Relaxed crystal structures

MgRhP (Pnma), relaxed in r2SCAN:
{"group": "Pnma", "cell": {"a": 6.38, "b": 3.892, "c": 7.123}, "sites": [["Mg", "4c", 0.0189, 0.25, 0.1752], ["Rh", "4c", 0.1535, 0.25, 0.5622], ["P", "4c", 0.2848, 0.25, 0.8758]]}

RhZnP (Pnma), relaxed in r2SCAN:
{"group": "Pnma", "cell": {"a": 6.129, "b": 4.066, "c": 6.849}, "sites": [["Zn", "4c", 0.0682, 0.25, 0.124], ["Rh", "4c", 0.1629, 0.25, 0.5012], ["P", "4c", 0.3129, 0.25, 0.8321]]}

RhIrP (P4/nmm), relaxed in r2SCAN:
{"group": "P4/nmm", "origin": 1, "cell": {"a": 3.91, "c": 5.529}, "sites": [["Rh", "2a", 0, 0, 0], ["Ir", "2b", 0, 0, 0.5], ["P", "2c", 0, 0.5, 0.2519]]}

RhIrP (Fm-3m), relaxed in r2SCAN:
{"group": "Fm-3m", "cell": {"a": 11.056}, "sites": [["Ir", "32f", 0.126, 0.126, 0.126], ["Rh", "32f", 0.3759, 0.3759, 0.3759], ["P", "8c", 0.25, 0.25, 0.25], ["P", "24e", 0.2487, 0, 0]]}

RhPtP (F-43m), relaxed in r2SCAN:
{"group": "F-43m", "cell": {"a": 5.598}, "sites": [["P", "4a", 0, 0, 0], ["Rh", "4c", 0.25, 0.25, 0.25], ["Pt", "4d", 0.75, 0.75, 0.75]]}

RhPdP (Pnma), relaxed in r2SCAN:
{"group": "Pnma", "cell": {"a": 6.508, "b": 3.713, "c": 6.85}, "sites": [["Pd", "4c", 0.04, 0.25, 0.1529], ["Rh", "4c", 0.1383, 0.25, 0.5794], ["P", "4c", 0.2745, 0.25, 0.8838]]}
